Relaxed structures from a DFT study of interstitial Cu at the intrinsic stacking fault on (111) in Si (Fd-3m)

They can include metastable forms, forms that only their symmetry keeps from distorting, and reference structures, such as a clean host or a free molecule. Many lattices were held, and may come from another functional. Learned potentials proposed many of the starting structures, and made any amorphous part.

A periodic cell with the fault and a point defect at one site (1 Cu and 192 Si atoms, charge +1), relaxed in r2SCAN:
193
Lattice="11.54 -6.6626 0 0 13.3252 0 0 0 25.1684" pbc="T T T"
Si 5.769 -3.331 2.33
Si 9.617 -3.331 2.33
Si 0 0 2.33
Si 3.846 0 2.332
Si 7.692 0 2.33
Si 1.923 3.331 2.332
Si 5.769 3.331 2.332
Si 9.615 3.331 2.331
Si -0.001 6.662 2.33
Si 3.846 6.662 2.33
Si 7.692 6.662 2.331
Si 1.923 9.994 2.33
Si 7.693 -4.442 3.109
Si 1.923 -1.11 3.113
Si 5.769 -1.11 3.113
Si 9.615 -1.11 3.111
Si 0 2.221 3.113
Si 3.846 2.221 3.114
Si 7.692 2.221 3.113
Si 1.923 5.552 3.113
Si 5.769 5.552 3.113
Si 9.617 5.553 3.111
Si -0.001 8.883 3.109
Si 3.846 8.882 3.111
Si 7.693 -4.442 5.462
Si 1.922 -1.111 5.468
Si 5.77 -1.111 5.468
Si 9.614 -1.109 5.465
Si -0.001 2.221 5.468
Si 3.846 2.221 5.469
Si 7.693 2.221 5.468
Si 1.923 5.552 5.468
Si 5.769 5.553 5.468
Si 9.618 5.553 5.465
Si -0.001 8.883 5.462
Si 3.846 8.881 5.465
Si 9.614 -5.551 6.247
Si 7.693 -2.223 6.247
Si 11.537 -2.219 6.244
Si 9.618 1.112 6.247
Si 7.695 4.443 6.244
Si 1.921 7.774 6.247
Si 5.771 7.774 6.247
Si 0 11.102 6.247
Si 3.846 11.101 6.244
Si 1.924 1.111 6.251
Si 5.769 1.111 6.251
Si 3.846 4.441 6.251
Si 9.611 -5.549 8.599
Si 7.692 -2.227 8.599
Si 11.527 -2.214 8.595
Si 1.922 1.11 8.607
Si 5.77 1.11 8.607
Si 9.621 1.114 8.599
Si 3.846 4.443 8.607
Si 7.705 4.449 8.595
Si 1.917 7.775 8.599
Si 5.775 7.775 8.599
Si 0 11.098 8.599
Si 3.846 11.091 8.595
Si 5.77 -3.332 9.395
Si 9.615 -3.331 9.395
Si 3.846 -0.014 9.378
Si 7.698 -0.003 9.372
Si 11.539 0.001 9.395
Si 1.91 3.339 9.378
Si 5.782 3.339 9.378
Si 9.617 3.332 9.395
Si 3.846 6.669 9.372
Si 7.693 6.663 9.395
Si 11.534 6.659 9.372
Si 1.923 9.993 9.395
Si 3.847 -0.094 11.748
Si 7.738 -0.025 11.735
Si 1.842 3.379 11.748
Si 5.85 3.378 11.748
Si 11.496 6.637 11.735
Si 3.847 6.714 11.735
Si 5.775 -3.334 11.767
Si 9.609 -3.335 11.767
Si 9.622 3.328 11.767
Si 0 6.669 11.767
Si 7.693 6.67 11.767
Si 1.916 9.99 11.767
Cu 3.845 2.22 12.163
Si 9.61 -5.549 12.573
Si 7.692 -2.227 12.573
Si 11.493 -2.195 12.605
Si 1.843 1.064 12.592
Si 5.849 1.063 12.592
Si 9.622 1.114 12.573
Si 3.846 4.534 12.591
Si 7.737 4.467 12.604
Si 1.917 7.776 12.573
Si 5.776 7.777 12.573
Si -0.001 11.097 12.573
Si 3.845 11.052 12.605
Si 9.615 -5.553 14.945
Si 7.693 -2.222 14.945
Si 9.617 1.11 14.945
Si 11.539 4.441 14.945
Si 1.923 7.774 14.945
Si 5.77 7.774 14.945
Si 11.534 -2.218 14.968
Si 1.911 1.103 14.961
Si 5.782 1.103 14.961
Si 7.699 4.445 14.968
Si 3.846 4.456 14.961
Si 3.846 11.098 14.968
Si 5.775 -3.334 15.74
Si 9.611 -3.335 15.741
Si 3.847 -0.001 15.733
Si 7.705 -0.007 15.745
Si 1.922 3.332 15.733
Si 5.771 3.332 15.732
Si 9.621 3.328 15.74
Si 0 6.669 15.74
Si 3.846 6.676 15.745
Si 7.692 6.669 15.74
Si 11.528 6.656 15.745
Si 1.917 9.992 15.741
Si 5.771 -3.333 18.093
Si 9.614 -3.333 18.093
Si 3.846 0.001 18.089
Si 7.695 -0.002 18.096
Si 1.923 3.331 18.089
Si 5.768 3.331 18.089
Si 9.618 3.33 18.093
Si -0.001 6.665 18.093
Si 3.846 6.665 18.096
Si 7.693 6.665 18.093
Si 11.537 6.661 18.096
Si 1.921 9.993 18.093
Si 7.693 -4.442 18.878
Si 1.923 -1.111 18.872
Si 5.77 -1.111 18.872
Si 9.618 -1.112 18.875
Si -0.001 2.221 18.872
Si 3.846 2.221 18.871
Si 7.693 2.221 18.872
Si 1.923 5.552 18.872
Si 5.77 5.552 18.872
Si 9.614 5.551 18.875
Si -0.001 8.883 18.878
Si 3.846 8.886 18.875
Si 7.693 -4.442 21.231
Si 1.923 -1.11 21.227
Si 5.769 -1.11 21.227
Si 9.617 -1.111 21.229
Si 0 2.221 21.227
Si 3.846 2.221 21.226
Si 7.692 2.221 21.227
Si 1.923 5.551 21.227
Si 5.769 5.551 21.227
Si 9.615 5.552 21.229
Si -0.001 8.883 21.231
Si 3.846 8.884 21.229
Si 9.617 -5.552 22.01
Si 3.846 -2.22 22.01
Si 7.693 -2.22 22.01
Si 1.923 1.11 22.009
Si 5.769 1.11 22.009
Si 9.615 1.11 22.01
Si 0 4.441 22.01
Si 3.846 4.441 22.009
Si 7.692 4.441 22.01
Si 1.923 7.772 22.01
Si 5.769 7.772 22.01
Si 0 11.105 22.01
Si 9.616 -5.553 24.364
Si 3.846 -2.22 24.364
Si 7.692 -2.221 24.364
Si 1.923 1.11 24.363
Si 5.769 1.11 24.363
Si 9.615 1.11 24.364
Si 0 4.441 24.364
Si 3.846 4.441 24.363
Si 7.692 4.441 24.364
Si 1.923 7.773 24.364
Si 5.769 7.772 24.364
Si -0.001 11.105 24.364
Si 5.769 -3.331 25.145
Si 9.616 -3.331 25.145
Si 0 0 25.145
Si 3.846 0 25.146
Si 7.692 0 25.145
Si 1.923 3.331 25.146
Si 5.769 3.331 25.146
Si 9.616 3.331 25.145
Si -0.001 6.662 25.145
Si 3.846 6.662 25.145
Si 7.693 6.662 25.145
Si 1.923 9.994 25.145

A periodic cell with the fault and a point defect at one site (1 Cu and 192 Si atoms, charge +1), relaxed in r2SCAN:
193
Lattice="11.54 -6.6626 0 0 13.3252 0 0 0 25.1684" pbc="T T T"
Si 9.614 -3.331 2.325
Si 0 0 2.321
Si 3.847 0 2.329
Si 7.693 0 2.321
Si 11.538 0.002 2.325
Si 1.924 3.331 2.329
Si 5.77 3.331 2.329
Si 9.619 3.332 2.325
Si 3.846 6.662 2.321
Si 7.695 6.664 2.325
Si 1.923 9.992 2.325
Si 5.771 9.992 2.325
Si 7.693 -4.442 3.112
Si 11.538 -4.442 3.103
Si 5.772 -1.112 3.103
Si 9.615 -1.109 3.105
Si 3.847 2.221 3.117
Si 7.696 2.22 3.103
Si 1.923 5.554 3.103
Si 5.771 5.554 3.103
Si 9.619 5.553 3.105
Si 0 8.883 3.112
Si 3.847 8.881 3.105
Si 1.922 12.213 3.103
Si 7.693 -4.441 5.468
Si 11.531 -4.443 5.456
Si 5.776 -1.117 5.456
Si 9.611 -1.107 5.458
Si 3.847 2.222 5.479
Si 7.702 2.22 5.456
Si 1.92 5.561 5.456
Si 5.773 5.561 5.456
Si 9.622 5.556 5.458
Si 0 8.884 5.468
Si 3.847 8.878 5.458
Si 1.918 12.209 5.456
Si 11.537 -2.219 6.226
Si 1.912 1.104 6.235
Si 5.782 1.104 6.235
Si 7.696 4.444 6.226
Si 3.847 4.456 6.235
Si 3.847 11.102 6.225
Si 7.696 -2.221 6.253
Si 9.619 1.109 6.253
Si 11.538 4.442 6.252
Si 1.924 7.776 6.253
Si 5.77 7.776 6.253
Si 9.615 7.772 6.253
Si 9.612 -5.548 8.606
Si 7.692 -2.225 8.606
Si 11.491 -2.193 8.571
Si 1.847 1.067 8.588
Si 5.847 1.066 8.589
Si 9.621 1.115 8.607
Si 3.847 4.532 8.589
Si 7.741 4.47 8.571
Si 1.918 7.775 8.606
Si 5.775 7.776 8.607
Si 3.846 11.049 8.571
Si 0.001 11.1 8.606
Cu 3.847 2.222 9.089
Si 5.776 -3.334 9.408
Si 9.609 -3.334 9.408
Si 3.847 -0.097 9.425
Si 7.735 -0.023 9.442
Si 9.624 3.329 9.408
Si 1.84 3.381 9.425
Si 5.854 3.381 9.425
Si 11.499 6.64 9.441
Si 0 6.671 9.408
Si 3.847 6.711 9.442
Si 7.694 6.671 9.408
Si 1.917 9.99 9.408
Si 5.769 -3.332 11.78
Si 9.616 -3.33 11.78
Si 3.846 -0.015 11.796
Si 7.699 -0.003 11.804
Si 11.539 0.001 11.78
Si 1.91 3.34 11.796
Si 5.783 3.339 11.796
Si 9.617 3.332 11.78
Si 3.846 6.67 11.804
Si 7.694 6.664 11.78
Si 11.534 6.66 11.803
Si 1.923 9.994 11.78
Si 9.611 -5.548 12.579
Si 7.692 -2.227 12.579
Si 11.527 -2.213 12.584
Si 1.922 1.11 12.571
Si 5.771 1.11 12.571
Si 9.621 1.115 12.58
Si 3.846 4.443 12.571
Si 7.705 4.449 12.585
Si 1.917 7.776 12.579
Si 5.775 7.776 12.58
Si 0 11.099 12.579
Si 3.846 11.091 12.584
Si 1.923 1.111 14.945
Si 5.768 1.111 14.945
Si 3.846 4.441 14.945
Si 9.614 -5.551 14.95
Si 7.692 -2.223 14.95
Si 11.536 -2.219 14.954
Si 9.617 1.112 14.95
Si 7.695 4.443 14.954
Si 1.92 7.774 14.95
Si 5.771 7.773 14.95
Si -0.001 11.103 14.95
Si 3.846 11.101 14.954
Si 5.77 -3.332 15.738
Si 9.615 -3.332 15.738
Si -0.001 0 15.732
Si 3.846 -0.001 15.732
Si 7.693 0 15.732
Si 11.539 0.001 15.738
Si 1.922 3.332 15.732
Si 5.77 3.331 15.732
Si 9.617 3.331 15.738
Si 3.846 6.663 15.732
Si 7.693 6.664 15.738
Si 1.922 9.993 15.738
Si 9.615 -3.332 18.09
Si -0.001 0 18.086
Si 3.845 -0.001 18.085
Si 7.691 0 18.086
Si 11.539 0 18.09
Si 1.922 3.331 18.086
Si 5.768 3.33 18.086
Si 9.616 3.331 18.09
Si 3.845 6.661 18.086
Si 7.692 6.662 18.09
Si 1.922 9.993 18.09
Si 5.769 9.993 18.09
Si 7.692 -4.442 18.871
Si 1.923 -1.111 18.868
Si 5.769 -1.111 18.868
Si 9.615 -1.111 18.869
Si 0 2.22 18.868
Si 3.845 2.22 18.867
Si 7.692 2.22 18.868
Si 1.923 5.551 18.868
Si 5.769 5.551 18.868
Si 9.616 5.552 18.869
Si -0.001 8.883 18.871
Si 3.846 8.882 18.869
Si 1.923 -1.111 21.223
Si 5.769 -1.111 21.223
Si 9.615 -1.111 21.224
Si -0.001 2.22 21.223
Si 3.845 2.22 21.221
Si 7.692 2.22 21.223
Si 1.922 5.551 21.223
Si 5.769 5.551 21.223
Si 9.616 5.551 21.224
Si -0.001 8.883 21.224
Si 3.846 8.882 21.224
Si 7.692 8.882 21.224
Si 9.616 -5.553 22.004
Si 3.846 -2.221 22.005
Si 7.692 -2.222 22.004
Si 1.923 1.11 22.004
Si 5.768 1.11 22.004
Si 9.615 1.11 22.004
Si -0.001 4.441 22.005
Si 3.846 4.44 22.004
Si 7.692 4.441 22.005
Si 1.922 7.772 22.004
Si 5.769 7.772 22.004
Si 0 11.104 22.004
Si 9.616 -5.552 24.357
Si 3.846 -2.221 24.36
Si 7.692 -2.222 24.357
Si 1.923 1.11 24.358
Si 5.769 1.11 24.358
Si 9.616 1.11 24.357
Si 0 4.441 24.36
Si 3.846 4.44 24.358
Si 7.692 4.441 24.36
Si 1.922 7.772 24.357
Si 5.77 7.772 24.358
Si 0 11.103 24.357
Si 9.615 -3.332 25.14
Si 0 0 25.137
Si 3.846 0.001 25.142
Si 7.692 0 25.137
Si 1.924 3.33 25.142
Si 5.768 3.33 25.142
Si 9.617 3.331 25.14
Si -0.001 6.663 25.14
Si 3.846 6.662 25.137
Si 7.693 6.663 25.14
Si 1.923 9.993 25.139
Si 5.77 9.993 25.14

A periodic cell with the fault and a point defect at one site (1 Cu and 192 Si atoms, charge +1), relaxed in r2SCAN:
193
Lattice="11.54 -6.6626 0 0 13.3252 0 0 0 25.1684" pbc="T T T"
Si 5.767 -3.33 2.325
Si 9.609 -3.329 2.323
Si 3.848 -0.008 2.32
Si 7.697 -0.002 2.328
Si 11.534 0.005 2.322
Si 1.9 3.345 2.313
Si 5.777 3.334 2.32
Si 9.614 3.333 2.325
Si 3.849 6.666 2.326
Si 7.698 6.667 2.323
Si 11.539 6.659 2.326
Si 1.921 9.988 2.323
Si 7.689 -4.439 3.11
Si 11.529 -4.443 3.102
Si 5.773 -1.11 3.111
Si 9.62 -1.113 3.115
Si 3.829 2.231 3.051
Si 7.695 2.217 3.111
Si 11.536 2.223 3.11
Si 1.919 5.562 3.102
Si 5.775 5.554 3.102
Si 9.616 5.551 3.111
Si 3.846 8.885 3.111
Si 1.924 12.209 3.102
Si 3.89 2.197 5.39
Si 7.693 -4.438 5.464
Si 11.522 -4.447 5.456
Si 5.785 -1.119 5.465
Si 9.629 -1.117 5.471
Si 7.708 2.213 5.465
Si 11.536 2.22 5.464
Si 1.92 5.572 5.455
Si 5.841 5.566 5.456
Si 9.629 5.553 5.465
Si 3.852 8.874 5.465
Si 1.947 12.148 5.456
Si 1.881 1.037 6.206
Si 3.89 4.518 6.206
Si 3.877 -2.239 6.266
Si 7.705 -2.223 6.26
Si 5.789 1.1 6.251
Si 9.625 1.102 6.26
Si 0.016 4.434 6.263
Si 7.725 4.426 6.266
Si 1.92 7.786 6.255
Si 5.777 7.778 6.26
Si 9.606 7.77 6.254
Si 0.001 11.097 6.26
Cu 2.857 2.795 7.423
Si 9.585 -5.535 8.606
Si 7.683 -2.211 8.612
Si 11.517 -2.207 8.622
Si 5.753 1.121 8.609
Si 9.602 1.115 8.612
Si 7.703 4.446 8.618
Si 11.532 4.441 8.613
Si 1.893 7.793 8.607
Si 5.768 7.781 8.613
Si 3.847 11.095 8.618
Si 1.881 1.042 8.661
Si 3.886 4.515 8.661
Si 5.771 -3.329 9.412
Si 9.599 -3.322 9.411
Si 3.848 -0.015 9.419
Si 7.679 0.008 9.405
Si 11.523 0.011 9.412
Si 5.785 3.339 9.419
Si 9.616 3.329 9.412
Si 3.822 6.728 9.419
Si 7.68 6.664 9.411
Si 11.473 6.653 9.419
Si 1.916 10.006 9.412
Si 1.877 3.36 9.489
Si 5.775 -3.333 11.782
Si 9.616 -3.332 11.781
Si 3.853 -0.008 11.79
Si 7.692 0.001 11.778
Si 1.943 3.321 11.843
Si 5.78 3.33 11.79
Si 9.621 3.328 11.782
Si 0 6.664 11.782
Si 3.843 6.672 11.79
Si 7.692 6.661 11.782
Si 11.531 6.662 11.789
Si 1.924 9.996 11.783
Si 9.611 -5.55 12.578
Si 7.695 -2.218 12.573
Si 11.538 -2.219 12.573
Si 1.926 1.09 12.584
Si 5.773 1.109 12.578
Si 9.615 1.108 12.573
Si 7.702 4.442 12.576
Si 3.866 4.451 12.584
Si 1.918 7.777 12.578
Si 5.772 7.774 12.576
Si 0 11.102 12.576
Si 3.851 11.098 12.576
Si 9.615 -5.552 14.948
Si 7.693 -2.22 14.945
Si 5.77 1.11 14.949
Si 9.615 1.109 14.945
Si 0.001 4.441 14.947
Si 7.696 4.442 14.947
Si 1.921 7.774 14.948
Si 5.77 7.773 14.947
Si 0 11.104 14.947
Si 3.848 11.102 14.948
Si 1.923 1.105 14.954
Si 3.851 4.444 14.954
Si 5.772 -3.332 15.733
Si 9.616 -3.331 15.732
Si 3.849 -0.003 15.735
Si 7.693 0 15.733
Si 1.925 3.33 15.731
Si 5.774 3.331 15.735
Si 9.618 3.33 15.733
Si -0.001 6.662 15.732
Si 3.846 6.666 15.735
Si 7.693 6.662 15.734
Si 11.537 6.661 15.734
Si 1.923 9.995 15.734
Si 5.77 -3.333 18.086
Si 9.616 -3.332 18.085
Si 3.847 -0.002 18.087
Si 7.692 -0.001 18.085
Si 1.924 3.33 18.085
Si 5.771 3.33 18.087
Si 9.617 3.33 18.085
Si -0.001 6.661 18.085
Si 3.846 6.663 18.087
Si 7.693 6.661 18.086
Si 11.538 6.661 18.087
Si 1.923 9.993 18.086
Si 7.694 -4.443 18.867
Si 5.77 -1.112 18.867
Si 9.616 -1.111 18.866
Si 0 2.22 18.865
Si 3.847 2.219 18.867
Si 7.694 2.22 18.867
Si 1.923 5.551 18.865
Si 5.769 5.551 18.867
Si 9.616 5.55 18.867
Si 0 8.882 18.867
Si 3.847 8.883 18.867
Si 1.922 12.214 18.867
Si 7.693 -4.443 21.221
Si 5.769 -1.112 21.221
Si 9.614 -1.111 21.219
Si -0.001 2.22 21.22
Si 3.846 2.219 21.221
Si 7.693 2.22 21.221
Si 1.922 5.551 21.22
Si 5.769 5.552 21.221
Si 9.616 5.551 21.221
Si 0 8.882 21.221
Si 3.846 8.882 21.221
Si 1.922 12.213 21.221
Si 9.617 -5.554 22.002
Si 7.692 -2.222 22.003
Si 11.538 -2.221 21.999
Si 1.923 1.109 22.002
Si 5.77 1.109 22.002
Si 9.616 1.11 22.002
Si 3.846 4.441 22.002
Si 7.693 4.441 22.002
Si 1.924 7.771 22.003
Si 5.77 7.772 22.003
Si -0.001 11.103 22.003
Si 3.846 11.103 22.002
Si 9.618 -5.553 24.357
Si 7.692 -2.222 24.356
Si 11.535 -2.219 24.352
Si 1.922 1.109 24.356
Si 5.772 1.108 24.357
Si 9.615 1.11 24.356
Si 3.846 4.442 24.356
Si 7.695 4.442 24.355
Si 1.924 7.771 24.357
Si 5.77 7.773 24.357
Si -0.001 11.102 24.357
Si 3.846 11.102 24.355
Si 5.769 -3.332 25.139
Si 9.615 -3.332 25.137
Si 3.847 -0.002 25.134
Si 7.695 -0.002 25.141
Si 11.538 0.001 25.137
Si 1.918 3.333 25.129
Si 5.771 3.331 25.134
Si 9.616 3.331 25.139
Si 3.848 6.662 25.14
Si 7.694 6.663 25.137
Si 1.923 9.991 25.137
Si 0.001 13.323 25.139
